Relaxed structures from a DFT study of an O vacancy holding one H in amorphous InGaZnO4 of low density (5.24 g/cm³)

They can include metastable forms and reference structures, such as a clean host or a free molecule. Learned potentials proposed many of the starting structures, and made any amorphous part.

A periodic cell (Ga24HIn24O95Zn24, charge -1), relaxed in HSE06:
168
Lattice="13.4327 0 0 0 13.4327 0 0 0 13.4327" pbc="T T T"
O 3.809 6.228 0.128
O 5.465 12.023 0.054
O 2.932 0.273 0.174
O 1.697 2.812 0.352
Zn 7.171 12.716 0.531
Ga 3.39 2.022 0.615
Zn 7.343 3.878 0.596
In 5.718 7.11 0.57
In 1.494 9.906 0.844
O 13.068 5.049 0.932
O 9.93 8.446 0.941
In 9.559 6.47 1.014
Ga 8.483 9.659 0.956
O 12.845 9.512 1.065
O 7.238 8.276 1.439
O 3.221 10.7 1.543
In 4.143 12.65 1.495
Ga 0.93 3.925 1.589
In 13.05 7.206 1.635
O 8.364 5.128 1.795
Zn 3.016 6.571 1.849
O 4.234 1.377 2.098
O 6.923 2.907 2.248
O 1.544 7.831 2.186
O 6.559 13.246 2.267
Zn 11.625 4.207 2.506
O 2.146 4.896 2.541
O 11.212 6.13 2.502
O 4.778 7.431 2.582
O 8.391 10.513 2.628
O 13.177 3.056 2.725
Ga 5.933 1.532 2.773
Ga 12.537 10.065 2.804
Ga 6.199 8.651 2.91
O 5.594 10.383 2.853
O 0.856 10.592 3.104
O 10.163 3.259 3.232
Ga 3.822 10.523 3.281
In 8.157 4.019 3.52
O 12.447 8.277 3.471
O 3.48 12.373 3.548
O 11.262 11.054 3.582
In 6.987 11.733 3.621
Zn 1.442 8.797 3.865
O 0.027 0.115 4.001
Ga 10.993 7.236 4.01
O 9.338 7.959 4.014
Zn 1.465 12.212 4.078
Ga 0.01 1.932 4.184
Zn 1.756 4.441 4.321
In 9.566 10.048 4.324
O 3.378 9.268 4.513
O 5.822 1.265 4.572
Zn 11.866 12.61 4.604
Ga 10.293 2.2 4.702
O 6.434 8.29 4.687
O 1.593 2.6 4.776
O 7.145 5.245 4.788
O 10.329 0.37 5.016
Zn 7.89 7.006 5.013
Zn 4.4 13.287 5.046
O 8.515 2.616 5.142
In 4.548 7.554 5.077
O 8.393 11.566 5.197
O 12.035 2.526 5.342
O 5.715 11.891 5.335
O 4.24 5.577 5.522
O 11.39 6.763 5.74
O 1.052 8.7 5.7
Ga 7.019 1.838 5.834
O 1.134 5.539 5.759
O 2.052 11.681 5.873
In 13.338 7.154 6.155
O 10.322 9.585 6.234
Zn 6.018 4.92 6.309
O 12.312 11.853 6.402
Zn 2.012 1.843 6.479
Ga 7.111 11.983 6.477
O 3.688 0.72 6.592
In 2.649 9.798 6.621
Ga 9.552 0.221 6.665
O 7.697 0.358 6.749
O 8.408 6.916 6.834
O 6.01 2.961 6.895
In 2.815 5.249 6.953
Zn 10.075 7.797 6.977
O 3.792 8.053 7.035
O 0.484 0.945 7.223
Ga 11.009 10.914 7.238
In 0.676 12.249 7.281
In 12.31 2.226 7.402
O 3.038 3.276 7.382
O 10.122 1.817 7.514
Ga 4.485 2.18 7.552
O 9.983 12.332 7.882
O 7.126 11.282 8.104
O 5.883 5.74 8.159
O 12.98 7.541 8.214
O 1.103 10.166 8.161
O 3.889 11.005 8.198
Zn 3.573 12.979 8.239
O 12.824 3.931 8.522
In 7.516 7.09 8.641
O 2.178 5.981 8.725
O 11.501 10.005 8.782
Ga 13.174 9.226 8.948
Zn 5.614 10.373 8.905
In 4.238 7.362 8.99
O 9.486 8.008 8.998
O 1.758 12.648 9.047
O 4.356 1.155 9.055
Ga 9.174 2.149 9.073
In 0.016 5.805 9.209
O 6.052 8.437 9.271
Zn 8.358 12.072 9.289
O 12.175 1.528 9.439
Zn 6.663 4.315 9.392
O 7.504 2.564 9.588
Zn 10.935 13.343 9.687
Zn 0.36 0.413 9.78
In 2.465 10.682 9.81
O 9.081 0.416 9.933
Ga 10.124 9.461 9.962
Ga 11.924 3.347 10.103
O 8.225 5.596 10.108
O 12.476 12.378 10.1
O 3.26 8.837 10.225
O 10.118 3.183 10.258
O 11.662 5.464 10.344
O 5.137 3.938 10.451
Zn 2.487 5.114 10.495
O 9.231 10.921 10.573
In 9.955 6.66 10.693
O 0.24 9.524 10.702
O 6.085 10.93 10.742
In 4.391 2.093 10.872
O 2.459 3.252 10.95
O 3.924 6.399 10.9
O 0.788 6.039 11.154
O 10.862 8.441 11.264
Zn 6.574 9.082 11.271
O 3.325 12.002 11.282
O 5.731 0.509 11.424
In 7.699 1.195 11.433
H 7.999 8.335 11.444
O 1.081 0.811 11.55
Zn 8.9 4.175 11.486
O 12.899 3.379 11.715
In 12.712 11.178 11.691
Ga 5.167 12.163 11.685
Zn 0.606 7.904 11.796
Ga 3.58 7.99 11.924
Ga 1.113 2.598 11.98
In 4.767 4.856 12.257
Ga 2.026 12.856 12.3
In 12.41 5.379 12.355
O 5.222 8.488 12.533
Ga 9.175 11.219 12.457
O 8.062 2.857 12.559
O 10.117 5.562 12.596
O 8.44 12.958 12.628
O 2.085 8.53 12.831
O 11.013 10.957 12.753
O 4.503 2.842 12.906
O 0.926 11.518 12.88
O 6.524 5.421 13.145
O 12.579 7.351 13.056
Zn 11.314 8.985 13.13

A periodic cell (Ga24HIn24O95Zn24, charge +1), relaxed in r2SCAN:
168
Lattice="13.4327 0 0 0 13.4327 0 0 0 13.4327" pbc="T T T"
O 4.123 6.449 0.135
In 6.118 7.247 0.121
O 1.704 2.79 0.383
Zn 7.24 12.625 0.458
Ga 3.443 2.087 0.585
Zn 7.284 3.858 0.557
O 13.243 5.172 0.817
O 9.704 8.082 0.808
O 12.962 9.865 0.767
In 1.648 9.959 0.807
In 9.731 6.029 0.883
In 4.225 12.672 1.374
In 13.112 7.222 1.527
O 3.357 10.736 1.535
Ga 0.994 4.004 1.59
O 8.23 5.144 1.804
Zn 3.068 6.629 1.759
O 7.024 8.03 1.783
Ga 8.646 8.837 2.047
O 4.224 1.366 2.064
O 1.549 7.943 2.098
O 6.931 2.838 2.183
O 6.497 13.163 2.18
O 2.261 4.954 2.483
O 11.252 6.092 2.485
Ga 12.586 10.278 2.547
O 8.519 10.569 2.568
Ga 5.928 1.48 2.74
O 13.226 3.153 2.724
Zn 11.685 4.234 2.776
O 5.582 10.274 2.892
O 4.364 7.335 3.013
O 0.903 10.7 3.007
Ga 5.794 8.464 3.066
O 12.298 8.476 3.095
O 10.133 3.331 3.293
Ga 3.827 10.632 3.341
O 11.381 11.284 3.446
In 8.076 3.988 3.516
O 3.501 12.468 3.504
In 6.961 11.662 3.569
Ga 10.981 7.39 3.832
O 9.309 8.198 3.752
Zn 1.444 8.896 3.79
Zn 1.509 12.3 4.028
O 0.145 0.272 4.064
Ga 0.121 2.1 4.213
Zn 2.225 4.58 4.342
In 9.748 10.357 4.335
O 5.81 1.263 4.55
O 3.311 9.393 4.561
Zn 11.966 12.779 4.57
Ga 10.272 2.243 4.744
O 6.941 5.19 4.734
O 1.706 2.757 4.83
O 6.221 8.196 4.838
O 10.355 0.414 5.018
Zn 7.644 6.949 5.035
In 4.259 7.42 5.136
O 8.408 11.723 5.137
Zn 4.383 13.305 5.053
O 8.467 2.63 5.154
O 12.061 2.594 5.326
O 5.697 11.886 5.286
O 3.933 5.337 5.472
O 11.362 6.967 5.562
O 0.927 8.801 5.593
O 1.064 5.538 5.744
Ga 6.975 1.84 5.843
O 2.071 11.754 5.83
In 13.33 7.188 6.142
Zn 5.794 4.824 6.22
O 10.347 9.69 6.197
O 12.338 11.91 6.321
Ga 7.091 12.022 6.432
Zn 2.047 1.824 6.456
O 3.694 0.678 6.646
In 2.576 9.824 6.585
Ga 9.528 0.231 6.651
O 8.481 6.873 6.695
O 7.666 0.381 6.787
O 5.942 2.938 6.934
Zn 10.069 7.88 6.864
O 3.595 7.98 7.04
In 2.608 5.084 7.062
Ga 11.05 11.005 7.225
In 0.689 12.257 7.231
O 0.55 0.994 7.367
In 12.272 2.216 7.373
O 10.086 1.863 7.462
O 2.97 3.169 7.592
Ga 4.461 2.115 7.659
O 10.09 12.433 7.895
O 5.799 5.781 8.028
O 7.136 11.167 7.978
O 1.035 10.15 8.134
O 12.893 7.569 8.211
O 3.79 10.975 8.175
Zn 3.527 12.923 8.306
In 7.482 7.118 8.466
O 12.907 3.827 8.563
Zn 5.537 10.354 8.72
O 2.132 5.991 8.797
O 9.439 8.082 8.84
O 11.52 10.158 8.804
Ga 9.102 2.122 9.014
In 4.194 7.345 8.96
Ga 13.119 9.244 8.997
O 1.623 12.598 9.1
O 4.308 1.071 9.153
Zn 6.566 4.335 9.22
In 13.428 5.801 9.175
O 6.036 8.469 9.191
O 12.149 1.385 9.404
Zn 0.557 0.732 9.534
Zn 7.909 12.04 9.49
O 7.488 2.679 9.583
Zn 10.858 13.309 9.605
Ga 10.068 9.512 9.844
In 2.346 10.633 9.846
O 8.888 0.374 9.866
O 8.206 5.63 9.941
Ga 11.903 3.275 10.1
O 10.098 3.108 10.214
O 11.66 5.412 10.236
O 3.251 8.832 10.206
O 5.107 3.963 10.372
In 9.971 6.619 10.478
O 9.137 10.916 10.494
O 6.235 11.136 10.509
Zn 2.447 5.17 10.58
O 0.21 9.658 10.751
In 4.396 2.127 10.93
O 3.94 6.426 10.908
O 2.493 3.329 11.056
O 10.852 8.405 11.067
Zn 6.669 9.255 11.075
O 3.413 12.025 11.126
O 0.747 6.125 11.158
O 11.448 12.474 11.215
Zn 8.749 4.177 11.29
O 1.131 0.883 11.385
In 7.72 1.254 11.442
O 5.765 0.572 11.48
H 7.95 8.41 11.539
Ga 5.218 12.213 11.596
O 12.896 3.371 11.693
Zn 0.568 7.991 11.791
Ga 3.635 8.037 11.917
Ga 1.112 2.62 12.009
Ga 9.825 11.862 11.963
Ga 2.125 12.946 12.113
In 4.836 4.918 12.202
In 12.659 11.066 12.245
In 12.435 5.398 12.281
O 10.19 5.448 12.414
O 5.295 8.702 12.369
O 8.103 2.908 12.545
O 8.54 12.997 12.622
O 2.11 8.513 12.806
O 1.115 11.61 12.813
O 6.755 5.432 12.855
O 4.617 2.965 12.962
O 12.455 7.442 13.011
Zn 10.958 8.79 12.968
O 10.727 10.703 13.045
O 3.155 0.362 13.349
O 5.558 11.914 13.372

A periodic cell (Ga24HIn24O95Zn24, charge +1), relaxed in HSE06:
168
Lattice="13.4327 0 0 0 13.4327 0 0 0 13.4327" pbc="T T T"
O 4.117 6.435 0.149
In 6.089 7.232 0.173
O 1.701 2.786 0.39
Zn 7.253 12.596 0.469
Ga 3.438 2.078 0.586
Zn 7.303 3.846 0.566
O 9.626 8.082 0.742
O 12.996 9.901 0.747
O 13.256 5.181 0.805
In 1.668 9.967 0.788
In 9.718 6.048 0.888
In 4.223 12.672 1.37
In 13.14 7.214 1.512
O 3.36 10.745 1.538
Ga 0.981 3.998 1.59
O 8.268 5.111 1.819
Zn 3.068 6.613 1.782
O 7.011 8.017 1.816
Ga 8.63 8.867 2.012
O 4.231 1.358 2.055
O 1.558 7.947 2.078
O 6.937 2.817 2.189
O 6.488 13.149 2.183
O 2.237 4.946 2.494
O 11.249 6.107 2.465
Ga 12.606 10.287 2.52
O 8.493 10.603 2.51
Ga 5.928 1.466 2.74
O 13.206 3.163 2.722
Zn 11.658 4.242 2.775
O 5.575 10.237 2.929
O 4.356 7.314 3.05
O 0.912 10.705 3.002
Ga 5.79 8.433 3.111
O 12.344 8.477 3.057
O 10.129 3.316 3.305
Ga 3.823 10.627 3.342
O 11.393 11.284 3.416
In 8.075 3.956 3.518
O 3.509 12.462 3.504
In 6.945 11.648 3.556
O 9.386 8.294 3.678
Ga 11.008 7.426 3.797
Zn 1.43 8.906 3.778
O 0.138 0.276 4.046
Zn 1.511 12.308 4.019
Ga 0.105 2.099 4.201
In 9.753 10.382 4.286
Zn 2.209 4.568 4.352
O 5.815 1.266 4.549
O 3.3 9.395 4.564
Zn 11.967 12.773 4.564
Ga 10.276 2.235 4.753
O 1.688 2.743 4.822
O 6.898 5.089 4.753
O 6.186 8.142 4.88
O 10.362 0.413 5.038
Zn 7.518 6.831 5.144
O 8.395 11.702 5.092
Zn 4.4 13.301 5.054
O 8.476 2.619 5.164
In 4.209 7.423 5.16
O 12.059 2.586 5.338
O 5.715 11.891 5.282
O 3.89 5.349 5.513
O 11.363 7.004 5.531
O 0.952 8.744 5.59
Ga 6.981 1.83 5.842
O 1.025 5.52 5.76
O 2.047 11.738 5.829
In 13.313 7.176 6.148
Zn 5.729 4.769 6.25
O 10.319 9.726 6.169
O 12.347 11.894 6.316
Zn 2.042 1.806 6.441
Ga 7.119 12.015 6.412
O 3.687 0.663 6.649
In 2.556 9.82 6.582
Ga 9.549 0.255 6.676
O 8.476 6.867 6.716
O 7.689 0.371 6.769
Zn 10.038 7.917 6.824
O 5.93 2.897 6.94
In 2.549 5.059 7.076
O 3.592 8 7.06
Ga 11.047 11.006 7.214
In 0.683 12.257 7.225
O 0.536 0.991 7.359
In 12.282 2.234 7.38
O 10.1 1.88 7.483
O 2.965 3.158 7.565
Ga 4.445 2.096 7.657
O 10.123 12.449 7.896
O 5.816 5.783 8.041
O 7.145 11.184 7.968
O 1.041 10.146 8.138
O 12.908 7.569 8.21
O 3.792 10.978 8.173
Zn 3.518 12.925 8.318
In 7.493 7.117 8.493
O 12.893 3.846 8.565
Zn 5.55 10.361 8.707
O 2.101 5.976 8.797
O 9.438 8.082 8.833
O 11.512 10.139 8.781
Ga 9.117 2.132 9.034
In 4.21 7.353 8.96
Ga 13.118 9.249 8.994
O 1.609 12.588 9.085
O 4.275 1.091 9.166
In 13.41 5.814 9.189
O 6.041 8.467 9.174
Zn 6.589 4.353 9.264
O 12.165 1.398 9.404
Zn 0.572 0.737 9.531
Zn 7.917 12.033 9.495
O 7.509 2.688 9.6
Zn 10.869 13.323 9.624
Ga 10.066 9.506 9.839
In 2.363 10.635 9.827
O 8.896 0.386 9.874
O 8.219 5.64 9.963
Ga 11.922 3.272 10.108
O 10.124 3.106 10.227
O 3.275 8.847 10.2
O 11.654 5.422 10.251
O 5.124 3.978 10.405
In 9.971 6.625 10.478
O 9.169 10.93 10.488
O 6.236 11.149 10.505
Zn 2.433 5.195 10.59
O 0.199 9.662 10.745
In 4.404 2.15 10.929
O 3.938 6.435 10.908
O 2.5 3.352 11.07
O 10.851 8.396 11.053
Zn 6.67 9.256 11.069
O 3.414 12.038 11.11
O 0.729 6.142 11.158
O 11.463 12.487 11.234
Zn 8.815 4.163 11.325
O 1.155 0.899 11.379
In 7.728 1.251 11.448
O 5.774 0.59 11.456
H 8.007 8.438 11.455
Ga 5.22 12.235 11.583
O 12.912 3.388 11.693
Zn 0.568 8.008 11.8
Ga 3.651 8.051 11.902
Ga 1.123 2.63 12.013
Ga 9.841 11.867 11.968
Ga 2.131 12.952 12.106
In 4.832 4.924 12.22
In 12.672 11.077 12.244
In 12.434 5.411 12.284
O 10.197 5.455 12.432
O 5.324 8.666 12.373
O 8.117 2.892 12.552
O 8.545 12.989 12.623
O 2.131 8.535 12.786
O 1.124 11.616 12.792
O 6.728 5.434 12.905
O 4.59 2.969 12.957
O 12.454 7.451 13.023
Zn 10.936 8.782 12.953
O 10.75 10.698 13.028
O 3.143 0.354 13.363
O 5.552 11.943 13.359

A periodic cell (Ga24HIn24O95Zn24, charge +1), relaxed in r2SCAN:
168
Lattice="13.4327 0 0 0 13.4327 0 0 0 13.4327" pbc="T T T"
O 3.115 0.328 0.053
O 3.832 6.333 0.115
H 5.298 10.807 0.112
O 1.689 2.81 0.373
Zn 7.17 12.729 0.508
Ga 3.402 2.102 0.625
Zn 7.356 3.877 0.607
In 5.812 7.073 0.657
In 1.496 9.96 0.869
O 13.143 5.11 0.957
In 9.599 6.463 1.024
O 9.975 8.458 0.957
Ga 8.529 9.657 0.953
O 12.842 9.537 1.065
O 7.295 8.291 1.486
O 3.283 10.759 1.495
Ga 0.988 3.973 1.618
In 13.072 7.252 1.626
In 4.116 12.742 1.555
O 8.311 5.175 1.802
Zn 3.049 6.612 1.889
O 6.315 13.22 2.112
O 4.14 1.468 2.17
O 6.947 2.887 2.247
O 1.587 7.877 2.183
O 2.258 4.907 2.549
O 11.232 6.156 2.505
Zn 11.692 4.257 2.591
O 4.828 7.418 2.612
O 8.41 10.617 2.558
Ga 5.871 1.585 2.778
O 13.253 3.133 2.795
Ga 12.559 10.099 2.813
O 5.608 10.395 2.779
Ga 6.239 8.674 2.951
O 0.9 10.618 3.086
O 10.202 3.317 3.262
Ga 3.835 10.527 3.265
In 8.178 4.041 3.533
O 12.479 8.31 3.483
O 11.293 11.106 3.583
In 6.959 11.787 3.577
O 3.488 12.373 3.579
Zn 1.454 8.796 3.874
O 0.074 0.157 4.047
Ga 11.002 7.283 4.003
O 9.336 8.004 3.981
Zn 1.47 12.227 4.117
Ga 0.077 1.979 4.237
Zn 1.858 4.46 4.336
In 9.576 10.103 4.288
O 5.897 1.149 4.546
O 3.409 9.263 4.491
Zn 11.905 12.649 4.618
Ga 10.33 2.238 4.724
O 6.46 8.333 4.727
O 7.108 5.279 4.765
O 1.66 2.632 4.87
O 10.374 0.402 5.027
Zn 7.913 7.018 4.979
O 8.529 2.629 5.142
In 4.574 7.52 5.076
O 8.421 11.667 5.105
Zn 4.389 13.239 5.114
O 5.717 11.84 5.332
O 12.08 2.559 5.369
O 4.236 5.528 5.508
O 11.394 6.795 5.733
O 1.071 8.727 5.704
Ga 7.04 1.827 5.827
O 1.162 5.522 5.783
O 2.099 11.714 5.89
In 13.361 7.152 6.142
O 10.285 9.618 6.225
Zn 6.025 4.909 6.301
O 12.355 11.839 6.39
Ga 7.16 11.999 6.424
Zn 2.05 1.841 6.566
In 2.701 9.807 6.597
Ga 9.58 0.246 6.667
O 3.741 0.718 6.651
O 7.715 0.363 6.777
O 8.445 6.875 6.793
O 6.026 2.955 6.885
Zn 10.082 7.816 6.941
In 2.841 5.186 6.981
O 3.855 8.066 7.041
Ga 11.031 10.923 7.223
In 0.701 12.225 7.322
O 0.537 0.941 7.352
In 12.34 2.235 7.422
O 10.137 1.846 7.514
O 3.078 3.238 7.535
Ga 4.551 2.155 7.642
O 10.026 12.354 7.885
O 7.263 11.197 8.007
O 5.88 5.735 8.16
O 13.003 7.527 8.216
O 1.161 10.129 8.167
O 3.908 10.979 8.17
Zn 3.591 12.958 8.265
O 12.913 3.918 8.554
In 7.535 7.067 8.591
Zn 5.674 10.394 8.662
O 2.285 6.022 8.759
O 11.522 9.992 8.77
Ga 13.201 9.216 8.929
In 4.243 7.327 8.991
O 9.49 7.985 8.977
O 4.468 1.079 9.136
Ga 9.192 2.162 9.075
O 1.81 12.616 9.085
In 0.095 5.802 9.213
Zn 8.391 12.077 9.249
O 6.097 8.46 9.268
Zn 6.683 4.306 9.395
O 12.168 1.543 9.47
O 7.501 2.546 9.59
Zn 0.401 0.445 9.725
Zn 10.968 13.344 9.658
In 2.492 10.624 9.834
O 9.105 0.409 9.934
Ga 10.138 9.45 9.922
O 12.525 12.368 10.014
Ga 11.94 3.36 10.117
O 8.196 5.626 10.144
O 10.114 3.237 10.249
O 11.737 5.453 10.342
O 5.129 3.934 10.416
O 3.559 8.913 10.387
Zn 2.534 5.084 10.509
O 9.143 10.845 10.535
O 6.052 11.08 10.55
In 10.024 6.592 10.621
O 0.294 9.525 10.687
In 4.373 2.105 10.927
O 3.961 6.403 10.935
O 2.47 3.238 10.984
Zn 5.722 9.261 11.043
O 0.856 6.044 11.179
O 10.724 8.428 11.304
O 3.321 11.995 11.285
In 7.727 1.21 11.421
O 1.074 0.814 11.539
Zn 8.921 4.191 11.535
Ga 5.131 12.267 11.529
O 5.726 0.561 11.665
O 12.892 3.377 11.75
In 12.745 11.216 11.66
Zn 0.605 7.91 11.795
Ga 1.096 2.594 11.999
Ga 3.566 7.843 12.14
In 4.826 4.883 12.233
Ga 2.041 12.887 12.297
In 12.446 5.377 12.383
Ga 9.162 11.16 12.402
O 8.065 2.862 12.574
O 10.142 5.543 12.592
O 8.374 12.889 12.58
O 5.218 8.564 12.695
O 11.009 10.957 12.681
O 2.056 8.567 12.847
O 0.936 11.566 12.903
O 4.557 2.922 12.958
O 12.573 7.378 13.029
O 6.587 5.445 13.113
Zn 11.334 9.008 13.115
O 5.432 11.761 13.385

A periodic cell (Ga24HIn24O95Zn24, charge +1), relaxed in HSE06:
168
Lattice="13.4327 0 0 0 13.4327 0 0 0 13.4327" pbc="T T T"
O 3.112 0.309 0.086
O 3.815 6.33 0.089
H 5.275 10.823 0.104
O 1.7 2.803 0.376
Zn 7.191 12.667 0.533
Ga 3.409 2.086 0.626
Zn 7.367 3.869 0.607
In 5.795 7.077 0.638
O 13.148 5.105 0.935
O 9.944 8.426 0.949
In 1.509 9.948 0.872
In 9.626 6.433 1.016
O 12.855 9.539 1.045
Ga 8.511 9.636 0.962
O 7.263 8.294 1.483
O 3.28 10.764 1.51
Ga 0.976 3.963 1.605
In 13.082 7.24 1.616
In 4.122 12.738 1.575
O 8.353 5.148 1.794
Zn 3.048 6.599 1.881
O 6.327 13.193 2.133
O 4.17 1.457 2.159
O 6.96 2.875 2.249
O 1.578 7.868 2.175
O 2.227 4.906 2.543
O 11.244 6.144 2.506
Zn 11.672 4.234 2.578
O 4.816 7.406 2.56
O 8.418 10.614 2.555
Ga 5.894 1.568 2.776
O 13.242 3.127 2.78
Ga 12.561 10.093 2.786
O 5.598 10.379 2.802
Ga 6.194 8.645 2.939
O 0.899 10.605 3.076
O 10.191 3.282 3.243
Ga 3.829 10.529 3.277
O 12.481 8.305 3.449
In 8.184 4.026 3.523
O 11.298 11.085 3.572
In 6.963 11.75 3.581
O 3.486 12.372 3.585
Zn 1.445 8.795 3.87
O 0.053 0.146 4.008
Ga 11.017 7.282 3.995
O 9.358 8.008 3.998
Zn 1.459 12.226 4.097
Ga 0.056 1.961 4.218
Zn 1.788 4.451 4.317
In 9.587 10.1 4.283
O 5.904 1.173 4.547
O 3.404 9.264 4.5
Zn 11.894 12.636 4.611
Ga 10.327 2.224 4.713
O 6.441 8.309 4.709
O 1.641 2.62 4.824
O 7.153 5.257 4.774
O 10.373 0.398 5.041
Zn 7.914 7.016 4.976
O 8.541 2.629 5.145
O 8.418 11.64 5.096
Zn 4.419 13.256 5.1
In 4.573 7.577 5.165
O 5.739 11.857 5.327
O 12.07 2.557 5.357
O 4.266 5.597 5.574
O 11.412 6.81 5.726
O 1.083 8.692 5.706
Ga 7.054 1.834 5.825
O 1.161 5.525 5.782
O 2.061 11.698 5.881
In 13.365 7.144 6.164
O 10.285 9.634 6.224
Zn 6.051 4.918 6.312
O 12.35 11.836 6.397
Ga 7.179 12.008 6.416
Zn 2.057 1.84 6.516
O 3.742 0.721 6.635
In 2.659 9.821 6.608
Ga 9.595 0.261 6.686
O 7.734 0.367 6.762
O 8.423 6.918 6.8
O 6.032 2.951 6.878
Zn 10.073 7.829 6.927
In 2.83 5.179 6.971
O 3.861 8.141 7.088
O 0.516 0.95 7.242
Ga 11.029 10.925 7.232
In 0.692 12.26 7.3
In 12.351 2.246 7.409
O 10.151 1.849 7.537
O 3.078 3.239 7.484
Ga 4.548 2.161 7.614
O 10.033 12.36 7.892
O 7.249 11.228 8.007
O 5.904 5.753 8.18
O 13.027 7.535 8.226
O 1.159 10.142 8.193
O 3.899 11.015 8.171
Zn 3.574 12.99 8.266
O 12.904 3.932 8.542
In 7.545 7.076 8.606
O 2.279 6.014 8.738
Zn 5.668 10.408 8.661
O 11.517 9.99 8.774
Ga 13.198 9.227 8.948
In 4.251 7.341 9.002
O 9.496 7.98 8.985
O 4.447 1.118 9.123
Ga 9.2 2.165 9.091
O 1.778 12.638 9.062
In 0.088 5.807 9.213
Zn 8.406 12.072 9.249
O 6.102 8.465 9.269
O 12.205 1.54 9.449
Zn 6.704 4.329 9.434
O 7.523 2.561 9.616
Zn 10.971 13.365 9.683
Zn 0.386 0.413 9.793
In 2.516 10.648 9.813
O 9.103 0.416 9.947
Ga 10.137 9.442 9.93
Ga 11.966 3.352 10.108
O 12.499 12.377 10.107
O 8.218 5.637 10.153
O 10.149 3.222 10.254
O 11.74 5.458 10.341
O 5.142 3.953 10.441
O 3.545 8.925 10.377
Zn 2.53 5.099 10.497
O 9.139 10.833 10.54
In 10.032 6.588 10.619
O 6.023 11.087 10.556
O 0.245 9.522 10.712
In 4.382 2.129 10.91
O 3.958 6.411 10.923
O 2.478 3.25 10.983
Zn 5.731 9.265 11.041
O 0.848 6.053 11.163
O 10.693 8.416 11.315
O 3.305 12.018 11.274
In 7.728 1.205 11.435
Ga 5.117 12.285 11.529
O 5.723 0.572 11.622
O 1.092 0.82 11.573
Zn 8.978 4.163 11.553
O 12.916 3.385 11.734
In 12.742 11.201 11.714
Zn 0.599 7.915 11.807
Ga 1.117 2.602 12.004
Ga 3.563 7.846 12.128
In 4.808 4.883 12.247
Ga 2.04 12.883 12.327
In 12.457 5.377 12.371
Ga 9.159 11.159 12.405
O 8.089 2.847 12.58
O 10.166 5.531 12.59
O 8.369 12.887 12.586
O 5.213 8.554 12.68
O 10.998 10.941 12.696
O 2.061 8.574 12.842
O 4.535 2.916 12.943
O 0.941 11.562 12.924
O 12.568 7.365 13.037
O 6.553 5.431 13.143
Zn 11.311 8.987 13.125
O 5.419 11.773 13.383
